Relaxed surfaces of Zr2Te3 (P-31c)

Miller indices refer to the conventional cell with roughly a = 7.0 Å, c = 13.5 Å. A slab's termination, or an adsorbate's site, needn't be the most stable one. Unless it was free, the lattice is the bulk crystal's, which may come from another functional.

A (11-22) slab (48 Te and 32 Zr atoms), relaxed in r2SCAN with the first 40 atoms held:
80
Lattice="12.1802 0 0 0 15.2179 0 0 0 26.1811" pbc="T T F"
Zr 10.15 4.617 10.618
Zr 8.12 12.226 10.618
Te 1.962 7.101 11.91
Te 6.168 7.109 11.925
Te 4.128 14.71 11.91
Te 12.102 14.718 11.925
Te 10.14 7.164 12.03
Te 8.13 14.773 12.03
Zr 10.15 1.728 12.123
Zr 8.12 9.337 12.123
Zr 2.03 1.521 12.231
Zr 6.09 1.625 12.177
Zr 4.06 9.13 12.231
Zr 0 9.234 12.177
Te 4.05 3.695 12.325
Te 2.04 11.304 12.325
Te 0.078 3.75 12.43
Te 8.052 3.758 12.445
Te 6.012 11.359 12.43
Te 10.219 11.367 12.445
Zr 4.06 6.242 13.736
Zr 2.03 13.851 13.736
Te 6.012 1.125 15.043
Te 10.219 1.117 15.028
Te 0.078 8.734 15.043
Te 8.052 8.726 15.028
Te 2.04 1.179 15.148
Te 4.05 8.788 15.148
Zr 4.06 3.353 15.242
Zr 2.03 10.962 15.242
Zr 8.12 3.146 15.349
Zr 0 3.25 15.295
Zr 10.15 10.755 15.349
Zr 6.09 10.859 15.295
Te 10.14 5.32 15.443
Te 8.13 12.929 15.443
Te 6.168 5.375 15.548
Te 12.102 12.984 15.548
Te 1.962 5.382 15.563
Te 4.128 12.991 15.563
Te 3.972 5.974 8.008
Te 2.118 13.583 8.008
Te 0.016 5.615 8.711
Te 8.14 5.623 8.654
Te 6.074 13.224 8.711
Te 10.13 13.232 8.654
Te 10.176 2.044 9.14
Te 1.856 2.07 9.147
Te 6.32 2.132 9.117
Te 4.234 9.679 9.147
Te 8.094 9.653 9.14
Te 11.95 9.741 9.117
Zr 6.083 7.573 9.243
Zr 0.007 15.182 9.243
Zr 4.153 0.217 9.264
Zr 10.207 7.569 9.305
Zr 1.937 7.826 9.264
Zr 8.063 15.178 9.305
Zr 4.069 3.579 9.587
Zr 2.022 11.188 9.587
Zr 8.124 0.238 16.99
Zr 10.146 7.847 16.99
Te 4.052 2.701 18.128
Te 2.038 10.31 18.128
Zr 2.082 4.809 18.249
Zr 5.94 4.846 18.247
Zr 10.252 4.903 18.18
Zr 4.008 12.418 18.249
Zr 0.15 12.455 18.247
Zr 8.018 12.512 18.18
Te 0.038 2.777 18.255
Te 8.107 2.839 18.345
Te 6.052 10.386 18.255
Te 10.163 10.448 18.345
Te 8.125 6.78 18.821
Te 0.049 6.879 18.792
Te 10.145 14.389 18.821
Te 6.041 14.488 18.792
Te 4.032 6.496 19.425
Te 2.058 14.105 19.425

A (11-22) slab (48 Te and 32 Zr atoms), relaxed in r2SCAN with the first 22 atoms held:
80
Lattice="12.1802 0 0 0 15.2179 0 0 0 27.5927" pbc="T T F"
Zr 10.15 4.617 12.03
Zr 8.12 12.226 12.03
Te 1.962 7.101 13.321
Te 6.168 7.109 13.336
Te 4.128 14.71 13.321
Te 12.102 14.718 13.336
Te 10.14 7.164 13.441
Te 8.13 14.773 13.441
Zr 10.15 1.728 13.535
Zr 8.12 9.337 13.535
Zr 2.03 1.521 13.643
Zr 6.09 1.625 13.589
Zr 4.06 9.13 13.643
Zr 0 9.234 13.589
Te 4.05 3.695 13.736
Te 2.04 11.304 13.736
Te 0.078 3.75 13.841
Te 6.012 11.359 13.841
Te 8.052 3.758 13.856
Te 10.219 11.367 13.856
Zr 4.06 6.242 15.148
Zr 2.03 13.851 15.148
Te 4.181 0.862 7.465
Te 1.909 8.471 7.465
Zr 4.068 2.925 9.165
Zr 2.022 10.534 9.165
Te 4.117 5.818 9.617
Te 1.973 13.427 9.617
Te 8.156 5.603 10.028
Te 10.115 13.212 10.028
Te 12.16 5.562 10.092
Te 6.11 13.171 10.092
Zr 4.132 0.12 10.351
Zr 1.958 7.729 10.351
Te 10.149 2.036 10.552
Zr 6.127 7.545 10.644
Te 8.122 9.645 10.552
Zr 12.143 15.154 10.644
Te 1.889 2.094 10.692
Te 6.255 2.158 10.71
Zr 10.216 7.525 10.701
Te 4.201 9.703 10.692
Te 12.015 9.767 10.71
Zr 8.055 15.134 10.701
Te 10.163 0.996 16.415
Te 8.107 8.605 16.415
Te 6.042 1.085 16.459
Te 0.048 8.694 16.459
Te 2.09 1.162 16.561
Te 4.001 8.771 16.561
Zr 12.069 3.152 16.737
Zr 4.119 3.351 16.677
Te 10.145 5.296 16.662
Te 6.274 5.395 16.746
Zr 6.201 10.761 16.737
Zr 1.971 10.96 16.677
Te 8.126 12.905 16.662
Te 11.996 13.004 16.746
Zr 8.171 3.122 16.807
Te 1.876 5.327 16.754
Zr 10.099 10.73 16.807
Te 4.214 12.936 16.754
Zr 8.085 0.055 18.332
Zr 10.185 7.664 18.332
Zr 6.533 4.596 19.346
Zr 11.738 12.205 19.346
Zr 1.598 4.526 19.361
Zr 10.225 4.687 19.408
Zr 4.492 12.135 19.361
Zr 8.045 12.296 19.408
Te 12.05 2.415 19.582
Te 6.22 10.024 19.582
Te 8.307 2.531 19.756
Te 4.095 3.232 19.757
Te 9.963 10.14 19.756
Te 1.995 10.841 19.757
Te 0.047 6.7 20.192
Te 8.186 6.663 20.236
Te 6.043 14.309 20.192
Te 10.084 14.271 20.236

A (11-24) slab (60 Te and 40 Zr atoms), relaxed in r2SCAN:
100
Lattice="12.1802 0 0 0 19.4921 0 0 0 25.783" pbc="T T F"
Te 2.013 6.75 7.449
Te 10.168 16.496 7.449
Te 6.118 6.74 7.508
Te 10.144 6.676 7.548
Te 2.036 16.422 7.548
Te 6.062 16.486 7.508
Te 10.142 2.685 7.879
Te 2.039 12.431 7.879
Te 2.064 2.759 8.193
Te 10.116 12.505 8.193
Te 6.083 2.695 8.301
Zr 4.128 4.818 8.331
Zr 8.073 4.812 8.291
Zr 12.15 4.771 8.28
Zr 2.011 9.494 8.288
Te 6.097 12.441 8.301
Zr 0.031 14.517 8.28
Zr 4.107 14.558 8.291
Zr 8.053 14.565 8.331
Zr 10.169 19.24 8.288
Te 8.116 9.215 9.921
Te 4.065 18.961 9.921
Te 12.045 9.271 10.012
Te 4.189 9.439 10
Te 0.135 19.017 10.012
Te 7.991 19.185 10
Zr 4.044 2.357 10.344
Zr 8.136 12.103 10.344
Zr 2.139 7.348 10.417
Zr 10.041 17.094 10.417
Zr 10.047 7.077 10.501
Zr 6.022 7.254 10.45
Zr 2.133 16.823 10.501
Zr 6.158 17 10.45
Te 7.948 5.078 11.024
Te 0.119 5.166 10.987
Te 4.232 14.824 11.024
Te 12.061 14.912 10.987
Te 4.049 5.195 11.091
Te 8.131 14.942 11.091
Te 10.14 2.014 12.39
Te 1.992 2.061 12.428
Te 6.124 2.123 12.44
Te 2.041 11.76 12.39
Te 10.188 11.807 12.428
Te 6.056 11.869 12.44
Zr 4.094 0.058 12.82
Zr 8.086 9.804 12.82
Zr 0 0 12.892
Zr 10.134 4.873 12.892
Zr 0 9.746 12.892
Zr 2.046 14.619 12.892
Zr 4.094 9.688 12.963
Zr 8.086 19.434 12.963
Te 6.124 7.623 13.343
Te 6.056 17.369 13.343
Te 1.992 7.686 13.355
Te 10.14 7.732 13.393
Te 10.188 17.432 13.355
Te 2.041 17.478 13.393
Te 4.049 4.551 14.692
Te 8.131 14.297 14.692
Te 0.119 4.58 14.797
Te 7.948 4.668 14.759
Te 12.061 14.326 14.797
Te 4.232 14.414 14.759
Zr 6.022 2.492 15.333
Zr 10.047 2.669 15.282
Zr 6.158 12.238 15.333
Zr 2.133 12.415 15.282
Zr 2.139 2.398 15.366
Zr 4.044 7.389 15.439
Zr 10.041 12.144 15.366
Zr 8.136 17.135 15.439
Te 4.189 0.307 15.783
Te 12.045 0.475 15.771
Te 7.991 10.053 15.783
Te 0.135 10.221 15.771
Te 8.116 0.532 15.862
Te 4.065 10.278 15.862
Zr 2.011 0.252 17.495
Zr 4.128 4.928 17.452
Zr 8.073 4.934 17.492
Zr 12.15 4.975 17.503
Te 6.083 7.051 17.482
Zr 10.169 9.998 17.495
Zr 0.031 14.721 17.503
Zr 4.107 14.68 17.492
Zr 8.053 14.674 17.452
Te 6.097 16.797 17.482
Te 2.064 6.987 17.59
Te 10.116 16.733 17.59
Te 10.142 7.061 17.904
Te 2.039 16.808 17.904
Te 10.144 3.07 18.235
Te 2.036 12.816 18.235
Te 2.013 2.996 18.334
Te 6.118 3.006 18.275
Te 10.168 12.742 18.334
Te 6.062 12.752 18.275

A (11-23) slab (48 Te and 32 Zr atoms), relaxed in r2SCAN with the first 31 atoms held:
80
Lattice="12.1802 0 0 -6.0901 17.129 0 0 0 25.6205" pbc="T T F"
Te 2.04 11.71 10.731
Te -1.962 11.793 10.838
Te 6.012 11.783 10.824
Zr 8.12 9.739 10.891
Zr 0 9.647 10.963
Zr 4.06 9.555 11.035
Te 1.962 7.501 11.088
Te 6.168 7.512 11.101
Te -2.04 7.585 11.195
Zr 2.03 14.471 11.655
Te 4.05 4.228 12.116
Te 0.078 4.301 12.21
Te 8.052 4.311 12.223
Zr 6.09 2.165 12.348
Zr 10.15 2.257 12.276
Zr 2.03 2.073 12.42
Te 4.128 0.019 12.473
Te 12.102 0.03 12.487
Te 8.13 0.103 12.58
Zr 4.06 6.989 13.041
Te -4.05 13.875 13.501
Te -0.078 13.948 13.595
Te 4.128 13.958 13.608
Zr 6.09 11.812 13.733
Zr 2.03 11.904 13.661
Zr -2.03 11.721 13.805
Te 0.078 9.677 13.872
Te 8.052 9.667 13.858
Te 4.05 9.75 13.965
Zr -4.06 16.636 14.426
Te -2.04 6.393 14.886
Te 4.064 5.703 7.485
Te 8.144 9.635 7.845
Te -0.006 9.64 7.95
Te 4.061 9.607 8.013
Te 8.138 5.535 8.114
Te 0.014 5.486 8.155
Zr -1.967 7.558 8.439
Zr 1.967 7.647 8.364
Zr 6.105 7.624 8.375
Te -3.951 15.155 8.998
Zr -4.063 12.203 9.094
Te 6.308 2.035 9.242
Te 10.196 1.958 9.279
Te 1.863 2.052 9.288
Zr 4.096 3.593 9.454
Te -0.032 15.062 9.625
Te 4.071 15.086 9.572
Zr 4.095 0.199 9.732
Zr -5.975 17.076 9.765
Zr 1.975 17.071 9.826
Zr 10.154 4.807 10.126
Te 1.9 6.424 14.855
Te 6.2 6.392 14.902
Zr 4.034 4.326 15.005
Zr 8.22 4.125 15.115
Zr -0.095 4.22 15.095
Te 10.266 2.013 15.236
Te 5.987 2.109 15.237
Te 2.011 2.234 15.362
Zr -2.034 9.139 15.952
Zr 0.068 13.931 16.322
Zr 4.091 13.881 16.334
Zr -4.14 13.97 16.254
Te -2.048 15.967 16.521
Te 6.073 16.033 16.489
Te 2.036 11.898 16.693
Te 6.08 11.891 16.738
Te -2.022 11.961 16.811
Zr 8.114 1.742 16.963
Te 2.059 15.915 17.119
Zr 2.08 6.337 17.605
Zr -1.932 6.412 17.638
Zr 5.971 6.358 17.645
Te 0.05 8.464 17.871
Te 4.057 4.252 17.967
Te 8.135 8.362 17.971
Te 0.042 4.348 18.098
Te 8.124 4.332 18.176
Te 4.051 8.225 18.391

A (0001) slab (24 Te and 16 Zr atoms), relaxed in r2SCAN:
40
Lattice="7.0322 0 0 0 12.1802 0 0 0 28.4957" pbc="T T F"
Zr 7.019 8.114 7.974
Te 2.351 0.012 9.082
Te 5.871 2.051 9.1
Te 2.288 4.012 9.106
Te 5.805 5.919 9.09
Te 2.517 8.152 9.061
Te 5.783 10.314 9.061
Zr 0.068 0.091 10.828
Zr 3.537 2.022 10.808
Zr 3.419 5.989 10.843
Zr 0.04 8.139 10.791
Zr 0.024 3.958 10.99
Zr 3.458 10.255 10.978
Te 4.677 8.053 12.539
Te 1.188 6.13 12.629
Te 1.086 10.199 12.638
Te 4.758 0.078 12.651
Te 1.248 1.952 12.704
Te 4.604 4.049 12.652
Zr 3.535 10.139 14.218
Zr 7.013 4.049 14.277
Te 5.79 6.168 15.845
Te 2.268 8.042 15.792
Te 5.944 10.139 15.843
Te 2.328 0.04 15.866
Te 2.43 4.109 15.858
Te 5.872 1.963 15.957
Zr 0.058 4.165 17.518
Zr 3.492 10.048 17.506
Zr 3.476 2.049 17.704
Zr 3.448 6.181 17.668
Zr 7.011 8.112 17.687
Zr 0.098 12.079 17.652
Te 0.999 2.062 19.434
Te 4.765 4.224 19.435
Te 1.166 6.102 19.414
Te 4.677 8.141 19.395
Te 1.228 10.102 19.39
Te 4.743 12.009 19.406
Zr 3.529 2.023 20.522
